Relaxed structures from a DFT study of the coincidence interface of Al(111) with Al-terminated α-Al2O3(0001)

They can include metastable forms and reference structures, such as a clean host or a free molecule. Learned potentials proposed many of the starting structures, and made any amorphous part.

A slab (Al81O48), relaxed in r2SCAN with the first 129 atoms held:
129
Lattice="8.4746 4.8928 0 -8.4746 4.8928 0 0 0 29.7952" pbc="T T F"
Al -3.041 3.287 6.268
Al 6.853 5.753 6.265
Al 1.192 0.856 6.288
Al -0.22 3.289 6.289
Al 2.617 3.302 6.293
Al 5.449 3.301 6.291
Al -4.457 5.743 6.289
Al -1.628 5.747 6.28
Al 1.212 5.745 6.296
Al 4.034 5.747 6.26
Al -0.215 8.191 6.283
Al 2.616 8.19 6.269
Al -1.632 2.482 8.588
Al 1.195 2.476 8.61
Al 4.024 2.482 8.606
Al -5.857 4.909 8.592
Al -3.034 4.926 8.583
Al -0.218 4.938 8.611
Al 2.62 4.921 8.603
Al 5.436 4.939 8.614
Al 8.27 4.923 8.63
Al -1.617 7.385 8.604
Al 1.216 7.373 8.612
Al 4.034 7.362 8.627
Al -0.24 1.658 10.904
Al 2.629 1.664 10.866
Al -4.44 4.101 10.868
Al -1.614 4.097 10.86
Al 1.202 4.111 10.887
Al 4.057 4.121 10.914
Al 6.853 4.13 10.93
Al 5.47 6.55 10.945
Al -3.036 6.557 10.855
Al -0.198 6.571 10.879
Al 2.619 6.559 10.909
Al 1.195 9.005 10.942
Al 2.615 3.289 13.148
Al -1.63 5.737 13.099
Al 1.175 0.876 13.179
Al 5.414 3.203 13.222
Al -3.004 3.28 13.201
Al -0.219 3.306 13.188
Al -4.459 5.711 13.163
Al 1.19 5.713 13.198
Al 4.079 5.755 13.199
Al 2.642 8.189 13.179
Al -0.249 8.252 13.239
Al 5.623 4.841 15.251
Al 1.476 7.318 15.522
Al 0.087 0.102 15.683
Al -4.099 2.528 15.663
Al 0.024 4.752 15.71
Al -4.181 7.26 15.787
O 0.049 6.505 16.248
O 2.905 6.526 16.276
O 1.458 8.936 16.314
O 7.011 4.148 16.433
O 5.732 6.358 16.417
O 0.09 1.66 16.515
O -4.158 4.072 16.543
O -1.425 4.071 16.496
O 1.471 4.056 16.525
O 4.395 4.139 16.487
O -5.625 6.519 16.495
O -2.754 6.491 16.522
Al -5.643 4.833 17.231
Al 2.837 4.99 17.244
Al -1.274 7.294 17.186
Al -1.348 2.444 17.261
Al 1.504 2.454 17.495
Al -2.786 4.902 17.506
Al 5.674 4.863 17.86
O -2.631 3.148 18.583
O -0.055 3.121 18.614
O 2.884 3.395 18.596
O -6.846 5.615 18.561
O -4.261 5.612 18.63
O 4.147 5.657 18.615
O -1.325 5.867 18.576
O -1.399 0.889 18.659
O -5.595 3.358 18.717
O 1.557 5.633 18.706
O -2.694 8.115 18.672
O -0.092 8.133 18.686
Al 0.121 0.1 19.318
Al -0.011 4.792 19.34
Al -4.112 2.456 19.388
Al -4.224 7.301 19.381
Al 1.442 7.335 19.415
Al -1.443 7.337 19.824
Al -1.372 2.421 19.872
Al 2.845 4.799 19.873
Al -5.511 4.91 19.853
O 0.016 1.41 20.743
O -1.236 4.121 20.732
O 0.142 6.506 20.702
O 2.827 6.601 20.744
O 1.37 8.911 20.68
O -2.909 1.689 20.778
O -4.181 3.953 20.812
O 4.206 3.98 20.834
O 1.364 4.096 20.817
O -5.5 6.543 20.773
O -2.871 6.593 20.798
O -1.361 8.82 21.008
Al 1.448 2.397 21.762
Al -2.758 4.9 21.773
Al 5.624 4.873 21.845
Al -4.177 2.476 22.045
Al 0.052 4.838 22.029
Al -0.003 9.747 22.047
Al -4.219 7.317 22.068
Al 1.457 7.303 22.082
Al -1.428 7.442 22.617
O -1.369 5.702 22.743
O 1.401 0.821 22.817
O 2.787 3.105 22.909
O 0.108 3.214 22.863
O -2.809 3.344 22.892
Al 2.865 4.808 22.905
O 7.037 5.622 22.894
O -4.091 5.696 22.891
O 1.401 5.705 22.938
O 4.302 5.741 22.862
O 2.858 8.08 22.946
Al -1.386 2.423 23.023
O 5.545 3.337 22.951
Al -5.585 4.899 22.976
O 0.132 8.158 22.953

A slab (Al83O48), relaxed in r2SCAN with the first 131 atoms held:
131
Lattice="8.4746 4.8928 0 -8.4746 4.8928 0 0 0 29.7952" pbc="T T F"
Al -2.807 3.219 6.159
Al 7.078 5.679 6.171
Al 0.01 3.225 6.18
Al 2.858 3.231 6.183
Al -7.03 5.669 6.188
Al -4.212 5.661 6.176
Al -1.395 5.674 6.176
Al 1.45 5.672 6.178
Al 4.269 5.672 6.164
Al -2.795 8.112 6.17
Al 0.015 8.111 6.175
Al 2.856 8.112 6.167
Al -1.401 2.413 8.5
Al 1.439 2.412 8.501
Al -5.615 4.845 8.506
Al -2.805 4.853 8.532
Al 0.013 4.855 8.524
Al 2.858 4.862 8.509
Al 5.671 4.863 8.528
Al -4.2 7.31 8.515
Al -1.391 7.304 8.524
Al 1.444 7.297 8.514
Al 4.27 7.303 8.539
Al 0.02 9.741 8.521
Al 0.002 1.599 10.779
Al -4.206 4.045 10.845
Al -1.394 4.029 10.838
Al 1.442 4.05 10.795
Al 4.268 4.044 10.829
Al -5.616 6.487 10.767
Al -2.805 6.485 10.838
Al 0.023 6.485 10.816
Al 2.841 6.487 10.814
Al 5.68 6.485 10.838
Al -1.395 8.934 10.845
Al 1.447 8.923 10.799
Al -7.026 5.688 13.024
Al 0.033 3.22 13.117
Al 2.831 3.243 13.088
Al -5.623 3.254 13.135
Al 1.438 5.649 13.139
Al -1.355 5.661 13.113
Al 4.219 5.687 13.119
Al 0.03 8.115 13.101
Al -1.301 0.787 13.18
Al -2.797 3.163 13.173
Al -4.288 5.719 13.154
Al -2.825 8.067 13.163
Al -2.827 4.889 15.198
Al 5.664 4.856 15.204
Al 1.431 7.357 15.432
Al -4.157 2.442 15.53
Al -0.028 0.156 15.565
Al 0.043 4.805 15.575
Al -4.276 7.313 15.632
O -7.085 4.104 16.223
O 0.026 6.524 16.245
O 2.843 6.574 16.281
O -1.534 4.138 16.441
O 0.042 1.686 16.496
O 2.826 1.655 16.493
O -4.119 4.135 16.479
O 1.415 4.082 16.502
O 4.355 4.149 16.456
O 6.957 4.127 16.475
O -2.802 6.386 16.465
O 5.666 6.372 16.468
Al -5.723 4.851 17.148
Al -1.302 7.303 17.147
Al -1.405 2.452 17.221
Al 2.799 5.013 17.19
Al 1.458 2.479 17.443
Al -2.834 4.92 17.801
Al 5.626 4.867 17.804
O -6.886 5.626 18.534
O -1.46 0.917 18.649
O -2.703 3.2 18.599
O -0.146 3.16 18.572
O 2.813 3.414 18.578
O 4.094 5.658 18.601
O -1.384 5.865 18.591
O -2.751 8.098 18.636
O -5.626 3.391 18.665
O -4.287 5.652 18.67
O 1.501 5.659 18.693
O -0.142 8.141 18.67
Al 0.065 0.123 19.274
Al -0.028 4.8 19.35
Al -4.184 2.442 19.379
Al 4.18 2.471 19.377
Al 1.4 7.363 19.371
Al 2.793 4.823 19.837
Al -5.573 4.935 19.828
Al -1.492 7.372 19.81
Al -1.422 2.435 19.857
O 1.327 8.925 20.647
O -0.026 1.436 20.714
O -1.291 4.133 20.732
O 0.087 6.526 20.697
O 2.787 6.632 20.7
O -4.245 3.985 20.813
O 4.16 3.983 20.792
O 1.298 4.117 20.784
O -5.551 6.567 20.761
O -2.888 6.618 20.824
O 5.507 6.605 20.759
O -1.415 8.864 20.966
Al 1.395 2.416 21.739
Al -2.81 4.918 21.783
Al 5.573 4.895 21.814
Al -4.233 2.499 22.028
Al -0.003 4.856 22.022
Al 8.412 4.877 22.017
Al 1.393 7.326 22.046
Al 4.205 2.446 22.058
Al -1.493 7.444 22.583
O 1.346 0.837 22.788
O -1.417 5.705 22.759
O 4.246 5.757 22.832
O 2.734 3.134 22.887
O 0.062 3.231 22.851
O -2.868 3.358 22.888
O 5.495 3.368 22.93
Al 2.812 4.834 22.927
Al -5.638 4.912 22.933
O 6.982 5.649 22.866
O -4.146 5.721 22.889
O 1.351 5.73 22.914
O 2.794 8.092 22.924
O 0.063 8.176 22.915
Al -1.437 2.447 23.009

A slab (Al84O48), relaxed in r2SCAN with the first 132 atoms held:
132
Lattice="8.4746 4.8928 0 -8.4746 4.8928 0 0 0 29.7952" pbc="T T F"
Al -1.417 0.82 6.118
Al -2.827 3.255 6.118
Al 1.411 0.82 6.126
Al -5.655 3.268 6.128
Al -0.013 3.259 6.118
Al 2.819 3.263 6.12
Al -4.247 5.705 6.12
Al -1.427 5.708 6.126
Al 1.412 5.701 6.128
Al 4.233 5.698 6.126
Al -2.829 8.15 6.12
Al -0.014 8.15 6.128
Al -1.419 2.444 8.458
Al 1.408 2.445 8.477
Al 4.231 2.444 8.47
Al -5.652 4.893 8.467
Al -2.833 4.892 8.477
Al -0.009 4.885 8.481
Al 2.818 4.886 8.467
Al 5.642 4.888 8.477
Al 8.464 4.895 8.481
Al -1.423 7.34 8.467
Al 1.406 7.337 8.468
Al 4.237 7.338 8.481
Al -2.82 1.632 10.785
Al -0.015 1.638 10.785
Al 2.816 1.631 10.776
Al -4.247 4.081 10.792
Al -1.423 4.064 10.785
Al 1.412 4.075 10.792
Al 4.234 4.076 10.776
Al -2.833 6.519 10.776
Al -0.01 6.529 10.766
Al 2.814 6.515 10.766
Al -1.422 8.963 10.792
Al 1.414 8.968 10.766
Al -1.365 0.823 13.114
Al -2.85 3.208 13.114
Al -5.658 3.268 13.08
Al -0.042 3.302 13.114
Al 2.869 3.296 13.101
Al -7.076 5.68 13.064
Al -4.301 5.732 13.101
Al -1.393 5.714 13.064
Al 1.414 5.703 13.08
Al 4.211 5.725 13.064
Al -2.825 8.091 13.101
Al -0.013 8.147 13.08
Al 1.426 2.471 15.161
Al -2.865 4.895 15.161
Al 5.656 4.86 15.161
Al 1.406 7.337 15.401
Al -0.037 0.065 15.491
Al -4.171 2.438 15.491
Al -0.049 4.831 15.491
Al 4.231 2.444 15.552
O 0.006 6.503 16.228
O 2.828 6.542 16.228
O 1.383 8.966 16.228
O 0.108 1.723 16.421
O 2.702 1.696 16.431
O 1.411 3.963 16.434
O -4.149 4.137 16.434
O -1.557 4.127 16.421
O 4.347 4.142 16.431
O 6.955 4.127 16.434
O -2.832 6.387 16.431
O 5.667 6.376 16.421
Al -1.419 2.444 17.222
Al -5.74 4.818 17.162
Al 2.797 4.999 17.162
Al -1.314 7.302 17.162
Al 1.432 2.444 17.77
Al -2.845 4.913 17.77
Al 5.63 4.868 17.77
O -6.942 5.616 18.55
O 4.089 5.642 18.55
O -1.404 5.861 18.55
O -1.439 0.956 18.568
O -2.698 3.206 18.568
O -0.12 3.171 18.568
O -5.628 3.392 18.608
O 2.82 3.379 18.586
O -4.348 5.649 18.586
O 1.506 5.615 18.608
O -2.73 8.091 18.586
O -0.136 8.111 18.608
Al 1.406 7.337 19.295
Al -0.027 0.054 19.356
Al -4.185 2.434 19.356
Al 4.231 2.444 19.384
Al -0.045 4.845 19.356
Al 2.808 4.819 19.827
Al -5.59 4.918 19.827
Al -1.476 7.381 19.827
Al -1.419 2.444 19.905
O 0.095 6.513 20.612
O 2.775 6.614 20.612
O 1.347 8.884 20.612
O 0.006 1.456 20.684
O 4.201 3.964 20.741
O -1.276 4.172 20.684
O -5.545 6.551 20.741
O -2.913 6.603 20.741
O 5.487 6.597 20.684
O -4.238 3.977 20.762
O 1.318 4.119 20.762
O 7.138 4.13 20.762
Al 1.381 2.409 21.747
Al -2.788 4.887 21.747
Al 5.624 4.93 21.747
Al 4.231 2.444 22.009
Al -4.165 2.499 22.022
Al 0.001 4.794 22.022
Al 8.381 4.932 22.022
Al 1.406 7.337 21.952
O 1.369 0.814 22.766
O 0.051 3.192 22.811
O -2.802 3.344 22.811
O -1.402 5.674 22.766
O 4.25 5.738 22.766
O 6.968 5.69 22.811
O 2.769 3.142 22.855
O 5.565 3.361 22.855
Al 2.804 4.844 22.915
Al -5.609 4.902 22.915
O -4.117 5.723 22.855
O 1.345 5.747 22.863
Al -1.453 7.373 22.915
O 2.813 8.079 22.863
O 0.059 8.185 22.863
Al -1.419 2.444 23.482

A slab (Al84O48), relaxed in r2SCAN with the first 132 atoms held:
132
Lattice="8.4746 4.8928 0 -8.4746 4.8928 0 0 0 29.7952" pbc="T T F"
Al 0.003 1.633 6.129
Al -1.412 4.077 6.129
Al -2.821 1.628 6.129
Al 2.825 1.63 6.129
Al -7.058 4.075 6.129
Al -4.234 4.079 6.129
Al 1.416 4.075 6.129
Al 4.241 4.079 6.129
Al 7.062 4.077 6.129
Al -2.821 6.521 6.129
Al 0.003 6.526 6.129
Al 2.825 6.523 6.129
Al -1.409 0.815 8.483
Al -5.646 3.262 8.483
Al -2.823 3.26 8.483
Al 0.002 3.262 8.483
Al 2.829 3.262 8.483
Al -7.06 5.707 8.483
Al -4.236 5.709 8.483
Al -1.409 5.708 8.483
Al 1.415 5.707 8.483
Al 4.239 5.709 8.483
Al -2.823 8.153 8.483
Al 0.002 8.155 8.483
Al -4.235 2.446 10.809
Al -1.41 2.446 10.822
Al 1.415 2.446 10.755
Al -8.472 4.892 10.809
Al -5.647 4.892 10.822
Al -2.822 4.892 10.755
Al 0.002 4.892 10.809
Al 2.827 4.892 10.822
Al 5.652 4.892 10.755
Al -4.235 7.339 10.809
Al -1.41 7.339 10.822
Al 1.415 7.339 10.755
Al 0.033 1.605 13.118
Al 2.834 1.67 13.118
Al -4.204 4.051 13.118
Al -1.403 4.116 13.118
Al 1.377 4.063 13.118
Al 4.271 4.051 13.118
Al 7.071 4.116 13.118
Al -2.86 6.509 13.118
Al 0.033 6.498 13.118
Al 5.615 6.509 13.118
Al 2.834 6.563 13.118
Al 1.377 8.956 13.118
Al -1.41 2.446 15.19
Al -5.647 4.892 15.19
Al 2.827 4.892 15.19
Al -1.41 7.339 15.19
Al -4.235 2.446 15.541
Al -8.472 4.892 15.541
Al 0.002 4.892 15.541
Al -4.235 7.339 15.541
O -1.41 0.948 16.448
O -2.707 3.195 16.448
O -0.113 3.195 16.448
O -5.648 3.394 16.448
O 2.827 3.394 16.448
O -6.944 5.642 16.448
O -4.35 5.641 16.448
O 1.53 5.642 16.448
O 4.125 5.641 16.448
O -1.41 5.841 16.448
O -2.707 8.088 16.448
O -0.113 8.087 16.448
Al 1.415 2.446 17.229
Al -2.822 4.892 17.229
Al 5.652 4.892 17.229
Al 1.415 7.339 17.229
Al -1.41 2.446 17.816
Al -5.647 4.892 17.816
Al 2.827 4.892 17.816
Al -1.41 7.339 17.816
O 0.125 1.694 18.589
O 2.711 1.705 18.589
O 1.409 3.939 18.589
O -4.112 4.14 18.589
O 4.362 4.14 18.589
O -1.526 4.151 18.589
O 6.948 4.151 18.589
O -2.829 6.385 18.589
O 5.646 6.385 18.589
O 0.125 6.587 18.589
O 2.711 6.598 18.589
O 1.409 8.832 18.589
Al -4.235 2.446 19.421
Al -8.472 4.892 19.421
Al 0.002 4.892 19.421
Al -4.235 7.339 19.421
Al 1.415 2.446 19.868
Al -2.822 4.892 19.868
Al 5.652 4.892 19.868
Al 1.415 7.339 19.868
O 1.31 0.769 20.749
O -2.928 3.215 20.749
O 2.92 3.193 20.749
O 5.547 3.215 20.749
O 0.015 3.375 20.749
O -1.318 5.64 20.749
O 7.157 5.64 20.749
O 1.31 5.662 20.749
O -4.222 5.822 20.749
O 4.253 5.822 20.749
O 2.92 8.086 20.749
O 0.015 8.268 20.749
Al -1.41 2.446 21.758
Al -5.647 4.892 21.758
Al 2.827 4.892 21.758
Al -1.41 7.339 21.758
Al -4.235 2.446 22.033
Al -8.472 4.892 22.033
Al 0.002 4.892 22.033
Al -4.235 7.339 22.033
O -0.084 1.627 22.854
O -2.783 1.707 22.854
Al 1.415 2.446 22.917
O -1.364 4.004 22.854
O -4.321 4.073 22.854
O 4.154 4.073 22.854
O -7.02 4.153 22.854
O 1.455 4.153 22.854
Al -2.822 4.892 22.917
Al 5.652 4.892 22.917
O -5.601 6.451 22.854
O -0.084 6.52 22.854
O 2.873 6.451 22.854
O -2.783 6.6 22.854
Al 1.415 7.339 22.917
O -1.364 8.897 22.854

A slab (Al85O48), relaxed in r2SCAN with the first 133 atoms held:
133
Lattice="8.4746 4.8928 0 -8.4746 4.8928 0 0 0 29.7952" pbc="T T F"
Al -2.832 3.255 5.937
Al 7.056 5.694 5.926
Al 1.411 0.816 5.936
Al -0.008 3.255 5.936
Al 2.814 3.264 5.936
Al 5.641 3.261 5.944
Al -4.233 5.713 5.926
Al -1.419 5.704 5.944
Al 1.394 5.713 5.926
Al 4.227 5.71 5.937
Al -0.005 8.154 5.944
Al 2.823 8.155 5.937
Al 0.001 0.008 8.284
Al -1.42 2.424 8.289
Al 1.406 2.445 8.323
Al 4.218 2.446 8.284
Al -5.638 4.9 8.289
Al -2.838 4.882 8.29
Al -0.002 4.879 8.284
Al 2.801 4.902 8.289
Al 5.639 4.901 8.29
Al -1.419 7.338 8.282
Al 1.417 7.336 8.29
Al 4.231 7.338 8.325
Al -1.419 4.006 10.547
Al -7.008 4.11 10.547
Al 4.17 4.111 10.547
Al 7.064 4.09 10.556
Al -2.848 6.522 10.556
Al 0.002 6.508 10.556
Al 0.002 1.619 10.678
Al 2.823 1.642 10.678
Al -4.227 4.08 10.685
Al 1.393 4.073 10.678
Al 2.806 6.535 10.685
Al 5.638 6.505 10.685
Al 5.511 3.365 12.727
Al -1.444 5.54 12.727
Al 0.15 8.215 12.727
Al -1.354 0.788 13.059
Al -2.836 3.196 13.062
Al -5.599 3.288 13.062
Al -0.035 3.265 13.056
Al 2.836 3.282 13.056
Al -7.059 5.68 13.056
Al 1.351 5.663 13.059
Al 4.178 5.743 13.062
Al -4.254 5.776 13.059
Al -1.419 7.338 14.465
Al -2.817 4.896 15.139
Al 5.64 4.876 15.139
Al 1.395 7.348 15.139
Al 1.406 2.445 15.167
Al 0.013 4.906 15.529
Al 8.445 4.9 15.529
Al -4.24 7.313 15.529
Al 4.231 7.338 15.529
O 0.105 1.704 16.433
O 2.697 1.689 16.433
O 1.415 3.941 16.433
O -4.13 4.144 16.425
O 4.352 4.133 16.416
O -1.529 4.152 16.416
O 5.646 6.389 16.425
O 2.702 6.586 16.425
O 1.395 8.835 16.416
O 6.949 4.146 16.528
O -2.839 6.395 16.528
O 0.108 6.579 16.528
Al -1.422 2.454 17.212
Al -5.663 4.884 17.212
Al 2.828 4.889 17.212
Al -1.419 7.338 17.36
Al 1.406 2.445 17.803
Al -2.839 4.897 17.804
Al 5.652 4.894 17.804
Al 1.405 7.329 17.804
O -1.413 0.963 18.592
O -2.716 3.191 18.574
O -0.128 3.203 18.58
O -5.655 3.395 18.574
O 2.829 3.394 18.58
O -6.959 5.63 18.58
O -4.376 5.637 18.592
O 1.532 5.627 18.592
O 4.113 5.641 18.574
O -1.419 5.841 18.626
O -2.716 8.085 18.626
O -0.123 8.086 18.626
Al -0.007 0.006 19.428
Al 4.224 2.44 19.428
Al 0.001 4.888 19.428
Al 4.231 7.338 19.413
Al -1.419 2.447 19.862
Al -5.659 4.89 19.862
Al 2.821 4.89 19.862
Al -1.419 7.338 19.927
O -2.924 1.7 20.744
O -4.258 3.96 20.744
O 2.926 6.567 20.744
O -0.02 1.518 20.751
O 4.215 3.961 20.756
O -7.16 4.146 20.756
O -1.312 4.119 20.756
O 1.316 4.143 20.751
O -0.014 6.406 20.767
O -5.554 6.566 20.751
O -2.929 6.586 20.767
O -1.315 9.021 20.767
Al 1.406 2.445 21.761
Al -2.833 4.89 21.764
Al 5.643 4.893 21.764
Al 1.407 7.337 21.764
Al 4.231 2.442 22.042
Al -0.005 4.893 22.042
Al 8.466 4.892 22.042
Al 4.231 7.338 22.027
O 1.357 0.888 22.86
Al -1.419 2.449 22.912
O 2.779 3.181 22.86
O -2.88 3.334 22.853
O 0.082 3.265 22.86
O 5.597 3.332 22.868
Al -5.661 4.889 22.912
Al 2.822 4.888 22.912
O -1.458 5.631 22.868
O 7.014 5.635 22.861
O -4.161 5.706 22.861
O 4.319 5.712 22.853
O 1.364 5.779 22.861
O 2.779 8.074 22.853
O 0.078 8.157 22.868
Al -1.419 7.338 22.963

A slab (Al81O48), relaxed in r2SCAN with the first 129 atoms held:
129
Lattice="8.4746 4.8928 0 -8.4746 4.8928 0 0 0 29.7952" pbc="T T F"
Al 5.536 5.057 5.984
Al -1.529 7.508 5.996
Al -0.124 0.166 6.037
Al -4.362 2.624 6.024
Al -1.539 2.632 6.003
Al 1.286 2.623 5.993
Al 4.126 2.624 6.047
Al -5.777 5.059 6.034
Al -2.939 5.076 5.988
Al -0.128 5.077 6.005
Al 2.706 5.072 6.015
Al 1.284 7.51 6.002
Al -2.935 1.801 8.313
Al -0.12 1.825 8.314
Al 2.689 1.805 8.326
Al -7.199 4.219 8.336
Al 1.303 4.245 8.322
Al 6.929 4.245 8.32
Al -4.362 4.256 8.303
Al -1.537 4.266 8.321
Al 4.136 4.258 8.35
Al -2.937 6.684 8.323
Al -0.116 6.693 8.328
Al 2.698 6.678 8.32
Al -1.518 0.96 10.586
Al 1.262 0.969 10.583
Al -5.769 3.414 10.576
Al -2.98 3.437 10.563
Al 2.726 3.433 10.617
Al 5.547 3.403 10.631
Al -0.115 3.459 10.583
Al -4.35 5.9 10.589
Al -1.52 5.899 10.636
Al 1.269 5.875 10.615
Al 4.116 5.904 10.608
Al -0.16 8.323 10.664
Al -1.545 2.609 12.771
Al 1.307 2.598 12.805
Al -2.96 5.05 12.792
Al -5.773 5.068 12.818
Al 5.538 5.057 12.792
Al 1.29 7.527 12.819
Al 2.7 5.077 12.901
Al 4.189 2.595 13.028
Al -0.169 5.052 13.038
Al -0.128 0.171 13.126
Al -4.367 2.654 13.059
Al -1.421 2.482 15.258
Al 2.767 4.969 15.474
Al -4.336 2.656 15.672
Al -0.18 5.072 15.654
Al -4.197 7.287 15.668
Al -0.003 0.005 15.768
O 2.772 3.323 16.178
O 1.358 5.769 16.248
O 4.179 5.804 16.206
O -1.489 1.026 16.438
O -2.735 3.272 16.406
O -0.154 3.278 16.412
O 1.362 0.887 16.508
O 5.592 3.328 16.487
O -5.723 3.355 16.512
O -4.34 5.695 16.457
O -1.516 5.837 16.503
O -0.091 8.181 16.484
Al 1.448 2.581 17.138
Al 5.461 4.981 17.184
Al 1.362 7.328 17.211
Al -2.898 4.97 17.254
Al -5.745 4.952 17.477
Al -1.488 7.446 17.47
Al -1.488 2.466 17.856
O 2.611 1.808 18.535
O 0.083 6.681 18.537
O -1.581 4.148 18.635
O -4.154 4.209 18.561
O 6.875 4.229 18.57
O -2.852 6.435 18.596
O 5.531 6.439 18.586
O 1.396 8.907 18.598
O -0.05 1.719 18.692
O 1.266 4.002 18.653
O 4.26 4.187 18.664
O 2.661 6.634 18.689
Al -0.139 5.069 19.295
Al -4.286 7.305 19.32
Al -0.033 9.761 19.334
Al -4.298 2.584 19.385
Al 2.728 4.929 19.392
Al 1.267 2.437 19.798
Al 5.618 4.887 19.808
Al 1.363 7.476 19.836
Al -2.899 4.947 19.859
O 2.798 3.39 20.647
O 1.328 5.661 20.649
O -1.322 5.64 20.718
O 4.053 5.776 20.712
O -4.31 5.916 20.703
O -0.053 8.332 20.727
O 1.192 0.822 20.766
O -5.621 3.276 20.788
O -3.033 3.261 20.76
O 5.503 3.267 20.789
O 6.883 5.639 20.932
O 0.036 3.256 20.994
Al -5.737 4.99 21.746
Al -1.459 7.375 21.747
Al -1.542 2.464 21.867
Al 4.199 2.505 22.01
Al -4.349 2.565 22.049
Al -0.076 4.904 22.019
Al 8.394 4.919 22.062
Al 2.778 4.957 22.07
Al 1.197 2.524 22.605
Al 5.679 4.947 22.624
O 2.732 1.705 22.708
O -0.116 6.546 22.789
O -2.843 6.623 22.83
O -0.229 1.609 22.933
O -2.955 1.766 22.865
O -1.457 4.059 22.888
O 4.156 4.122 22.86
O -7.083 4.228 22.87
O -4.419 4.184 22.878
O 1.371 4.231 22.927
O 2.785 6.557 22.927
O -1.393 8.868 22.884
Al -2.904 4.941 23.027
Al 1.321 7.434 23.001

A slab (Al81O48), relaxed in r2SCAN with the first 129 atoms held:
129
Lattice="8.4746 4.8928 0 -8.4746 4.8928 0 0 0 29.7952" pbc="T T F"
Al 5.601 5.033 5.946
Al -1.463 7.491 6.002
Al -0.062 0.146 6.021
Al -4.279 2.576 6.003
Al -1.472 2.581 5.985
Al 1.354 2.587 5.994
Al 4.2 2.601 6.039
Al -5.698 5.033 6.009
Al -2.871 5.04 5.994
Al -0.049 5.034 6.003
Al 2.79 5.038 5.999
Al 1.376 7.478 6.006
Al -2.871 1.752 8.324
Al -0.074 1.773 8.329
Al 2.756 1.777 8.317
Al -7.099 4.197 8.301
Al -4.28 4.221 8.296
Al -1.475 4.215 8.29
Al 1.371 4.207 8.307
Al 4.195 4.239 8.339
Al 6.994 4.223 8.31
Al 2.797 6.638 8.342
Al -2.868 6.678 8.329
Al -0.032 6.664 8.304
Al 1.341 0.944 10.568
Al -5.685 3.392 10.573
Al -2.898 3.39 10.571
Al -0.048 3.426 10.561
Al 2.807 3.417 10.628
Al -1.439 5.836 10.565
Al 1.358 5.833 10.601
Al -4.288 5.872 10.574
Al -0.054 8.31 10.582
Al -1.47 0.908 10.67
Al 5.586 3.434 10.651
Al 4.227 5.859 10.71
Al -1.487 2.585 12.769
Al 1.353 2.579 12.789
Al -5.729 5.044 12.828
Al -2.894 5.035 12.776
Al -1.458 7.472 12.825
Al 1.335 7.499 12.805
Al 2.753 5.059 12.898
Al -4.316 2.637 13.049
Al 4.221 2.572 13.038
Al -0.083 0.157 13.122
Al -0.102 5.006 13.066
Al -1.417 2.5 15.259
Al 2.784 4.971 15.472
Al -4.322 2.661 15.665
Al -0.164 5.073 15.67
Al -4.191 7.299 15.673
Al 0.013 0.009 15.763
O 2.779 3.33 16.185
O 1.377 5.776 16.248
O 4.195 5.81 16.201
O -1.476 1.033 16.429
O -2.724 3.283 16.405
O -0.145 3.281 16.423
O 1.376 0.892 16.508
O 5.605 3.334 16.488
O -5.706 3.362 16.509
O -4.326 5.705 16.46
O -1.501 5.845 16.509
O -0.075 8.186 16.485
Al 1.458 2.584 17.144
Al 5.478 4.99 17.178
Al 1.379 7.335 17.21
Al -2.886 4.979 17.256
Al -5.731 4.958 17.476
Al -1.474 7.455 17.474
Al -1.471 2.473 17.855
O 2.625 1.813 18.536
O 0.1 6.687 18.539
O -4.139 4.217 18.561
O -1.567 4.155 18.637
O 6.892 4.235 18.569
O -2.837 6.443 18.599
O 5.547 6.445 18.583
O 1.412 8.913 18.597
O -0.033 1.725 18.692
O 1.281 4.008 18.655
O 4.275 4.193 18.664
O 2.678 6.64 18.689
Al -0.124 5.075 19.297
Al -4.273 7.311 19.32
Al -0.017 9.767 19.335
Al -4.281 2.591 19.383
Al 2.744 4.935 19.392
Al 1.284 2.444 19.801
Al 5.634 4.893 19.806
Al 1.379 7.482 19.836
Al -2.884 4.953 19.86
O 2.814 3.396 20.647
O -1.306 5.647 20.719
O 1.346 5.667 20.651
O 4.07 5.781 20.711
O -4.294 5.924 20.704
O -0.037 8.338 20.727
O 1.209 0.827 20.766
O -5.606 3.283 20.788
O -3.017 3.266 20.76
O 5.52 3.278 20.794
O 6.902 5.646 20.928
O 0.052 3.262 20.995
Al -5.721 4.995 21.746
Al -1.443 7.382 21.749
Al -1.526 2.469 21.867
Al 4.214 2.51 22.01
Al -4.333 2.57 22.048
Al -0.061 4.91 22.02
Al 8.41 4.925 22.062
Al 2.793 4.963 22.071
Al 1.212 2.53 22.608
Al 5.692 4.95 22.623
O 2.747 1.711 22.709
O -2.827 6.629 22.831
O -0.1 6.551 22.79
O -0.214 1.614 22.933
O -2.939 1.769 22.863
O -1.441 4.065 22.888
O 4.17 4.128 22.862
O -7.068 4.234 22.871
O -4.403 4.19 22.877
O 1.386 4.237 22.928
O 2.802 6.563 22.927
O -1.378 8.875 22.884
Al -2.888 4.948 23.029
Al 1.337 7.439 22.999
